Relaxed crystal structures

Au2Ge5 (Pmma), relaxed in r2SCAN:
{"group": "Pmma", "cell": {"a": 4.015, "b": 3.941, "c": 19.051}, "sites": [["Au", "2e", 0.75, 0, 0.0489], ["Au", "2f", 0.25, 0.5, 0.0784], ["Ge", "2e", 0.25, 0, 0.1608], ["Ge", "2e", 0.75, 0, 0.2368], ["Ge", "2f", 0.75, 0.5, 0.3128], ["Ge", "2f", 0.25, 0.5, 0.3871], ["Ge", "2e", 0.25, 0, 0.4629]]}

Au2Ge3Si2 (Pmma), relaxed in r2SCAN:
{"group": "Pmma", "cell": {"a": 3.957, "b": 3.869, "c": 18.987}, "sites": [["Au", "2e", 0.75, 0, 0.0491], ["Au", "2f", 0.25, 0.5, 0.0831], ["Ge", "2e", 0.25, 0, 0.1674], ["Ge", "2e", 0.75, 0, 0.2438], ["Ge", "2f", 0.75, 0.5, 0.3213], ["Si", "2f", 0.25, 0.5, 0.3936], ["Si", "2e", 0.25, 0, 0.4649]]}

Au4Ga2Ge7 (Amm2), relaxed in r2SCAN:
{"group": "Amm2", "cell": {"a": 4.021, "b": 3.989, "c": 34.59}, "sites": [["Ga", "2a", 0, 0, 0], ["Ge", "2b", 0.5, 0, 0.0416], ["Ge", "2b", 0.5, 0, 0.5828], ["Ge", "2a", 0, 0, 0.6241], ["Ge", "2a", 0, 0, 0.1655], ["Ge", "2b", 0.5, 0, 0.2064], ["Ge", "2b", 0.5, 0, 0.7482], ["Ge", "2a", 0, 0, 0.7891], ["Ga", "2a", 0, 0, 0.3318], ["Au", "2b", 0.5, 0, 0.3787], ["Au", "2a", 0, 0, 0.8869], ["Au", "2b", 0.5, 0, 0.9478], ["Au", "2a", 0, 0, 0.4507]]}

Au2GaGe3As (Pmma), relaxed in r2SCAN:
{"group": "Pmma", "cell": {"a": 4.028, "b": 3.896, "c": 19.279}, "sites": [["Au", "2e", 0.75, 0, 0.0511], ["Au", "2f", 0.25, 0.5, 0.0733], ["Ga", "2e", 0.25, 0, 0.1557], ["As", "2e", 0.75, 0, 0.2359], ["Ge", "2f", 0.75, 0.5, 0.3146], ["Ge", "2f", 0.25, 0.5, 0.3877], ["Ge", "2e", 0.25, 0, 0.4634]]}

Au2AlGe3As (Pmma), relaxed in r2SCAN:
{"group": "Pmma", "cell": {"a": 4.018, "b": 3.913, "c": 19.118}, "sites": [["Au", "2e", 0.75, 0, 0.0536], ["Au", "2f", 0.25, 0.5, 0.0731], ["Al", "2e", 0.25, 0, 0.1533], ["As", "2e", 0.75, 0, 0.2342], ["Ge", "2f", 0.75, 0.5, 0.3134], ["Ge", "2f", 0.25, 0.5, 0.387], ["Ge", "2e", 0.25, 0, 0.463]]}

Au2InGe3As (Pmma), relaxed in r2SCAN:
{"group": "Pmma", "cell": {"a": 4.097, "b": 3.891, "c": 19.998}, "sites": [["Au", "2e", 0.75, 0, 0.0519], ["Au", "2f", 0.25, 0.5, 0.0632], ["In", "2e", 0.25, 0, 0.1587], ["As", "2e", 0.75, 0, 0.2472], ["Ge", "2f", 0.75, 0.5, 0.3226], ["Ge", "2f", 0.25, 0.5, 0.3921], ["Ge", "2e", 0.25, 0, 0.4652]]}

Au2GaGe3As (Fmm2), relaxed in r2SCAN:
{"group": "Fmm2", "cell": {"a": 7.79, "b": 8, "c": 38.539}, "sites": [["Au", "4a", 0, 0, 0], ["Au", "4a", 0, 0, 0.4945], ["Au", "8b", 0.25, 0.25, 0.01], ["Au", "8c", 0, 0.1831, 0.0706], ["Au", "8d", 0.1815, 0, 0.5609], ["Ga", "8b", 0.25, 0.25, 0.1104], ["Ga", "8d", 0.2411, 0, 0.9563], ["Ge", "4a", 0, 0, 0.1901], ["Ge", "4a", 0, 0, 0.3393], ["Ge", "4a", 0, 0, 0.6912], ["Ge", "4a", 0, 0, 0.8402], ["Ge", "8b", 0.25, 0.25, 0.2652], ["Ge", "8c", 0, 0.248, 0.3765], ["Ge", "8c", 0, 0.2487, 0.2274], ["Ge", "8d", 0.2487, 0, 0.802], ["As", "8b", 0.25, 0.25, 0.4158], ["As", "8d", 0.247, 0, 0.6514]]}

Au2GaGe3As (Pmma), relaxed in r2SCAN:
{"group": "Pmma", "cell": {"a": 3.994, "b": 4.022, "c": 37.601}, "sites": [["Au", "2e", 0.25, 0, 0.0291], ["Au", "2f", 0.75, 0.5, 0.0283], ["Au", "2f", 0.25, 0.5, 0.0838], ["Au", "2e", 0.75, 0, 0.0942], ["Ga", "2e", 0.25, 0, 0.1363], ["As", "2f", 0.25, 0.5, 0.1771], ["Ga", "2f", 0.75, 0.5, 0.214], ["As", "2e", 0.75, 0, 0.253], ["Ge", "2e", 0.25, 0, 0.2921], ["Ge", "2f", 0.25, 0.5, 0.3296], ["Ge", "2f", 0.75, 0.5, 0.3676], ["Ge", "2e", 0.75, 0, 0.4053], ["Ge", "2e", 0.25, 0, 0.4433], ["Ge", "2f", 0.25, 0.5, 0.481]]}
